Relaxed crystal structures

Al2GeS (Pna21), relaxed in HSE06:
{"group": "Pna2_1", "cell": {"a": 6.886, "b": 7.856, "c": 6.495}, "sites": [["Ge", "4a", 0.0933, 0.1219, 0], ["S", "4a", 0.077, 0.6263, -0.0002], ["Al", "4a", 0.0894, 0.1229, 0.3756], ["Al", "4a", 0.0768, 0.6281, 0.3731]]}
